Relaxed point defects in Y6ScMg22 (R3m)

Each is one defect in a periodic cell, named by the atoms that it adds and removes. Nearby atoms may have rearranged, and its site needn't be the most stable one. Unless it was free, the lattice is the bulk crystal's, which may come from another functional.

One interstitial H atom (HMg44Sc2Y12, net moment 2.2 μB), relaxed in r2SCAN with the lattice free:
59
Lattice="-10.0906 0 0 5.0453 8.7387 0 -20.1813 11.6517 -16.4512" pbc="T T T"
Mg -20.178 17.48 -15.309
Mg -26.861 13.622 -15.094
Mg -23.586 13.622 -15.094
Mg -25.224 16.458 -15.094
Y -20.178 13.869 -14.896
Y -23.306 19.286 -14.896
Y -17.051 19.286 -14.896
Mg -25.224 11.533 -13.352
Mg -22.596 16.085 -13.352
Mg -17.761 16.085 -13.352
Mg -17.625 13.128 -12.356
Mg -12.64 13.128 -12.356
Mg -15.133 14.567 -12.448
Mg -15.133 17.446 -12.356
Mg -25.224 8.742 -12.343
Sc -20.178 11.655 -12.306
Mg -22.798 10.142 -11.392
Mg -17.558 10.142 -11.392
Mg -20.178 14.68 -11.392
Y -15.133 12.298 -9.86
Y -17.098 15.702 -9.86
Y -13.168 15.702 -9.86
Mg -20.178 9.771 -9.634
Mg -18.547 12.596 -9.634
Mg -11.719 12.596 -9.634
Mg -15.133 8.742 -9.413
Mg -17.658 10.2 -8.25
Mg -12.608 10.2 -8.25
Mg -10.088 14.564 -8.25
Mg -10.088 11.655 -7.076
Mg -16.779 7.791 -6.873
Mg -13.486 7.791 -6.873
Mg -15.133 10.643 -6.873
Y -18.291 4.739 -6.687
Y -11.975 4.739 -6.687
Y -10.088 8.008 -6.687
H -10.088 5.829 -6.127
Mg -15.133 5.7 -5.128
Mg -12.499 10.262 -5.128
Mg -7.676 10.262 -5.128
Mg -5.042 8.742 -4.218
Mg -5.042 2.916 -4.106
Sc -10.088 5.829 -4.098
Mg -7.534 7.303 -4.125
Mg -2.551 7.303 -4.125
Mg -5.042 11.618 -4.125
Mg -12.7 4.32 -3.183
Mg -7.475 4.32 -3.183
Mg -10.088 8.846 -3.183
Y -5.042 6.478 -1.623
Y -7.002 9.873 -1.623
Y -3.082 9.873 -1.623
Mg -10.088 3.947 -1.412
Mg -8.458 6.77 -1.412
Mg -1.627 6.77 -1.412
Mg -5.042 2.916 -1.187
Mg -7.566 4.373 -0.027
Mg -2.518 4.373 -0.027
Mg 0.003 8.74 -0.027
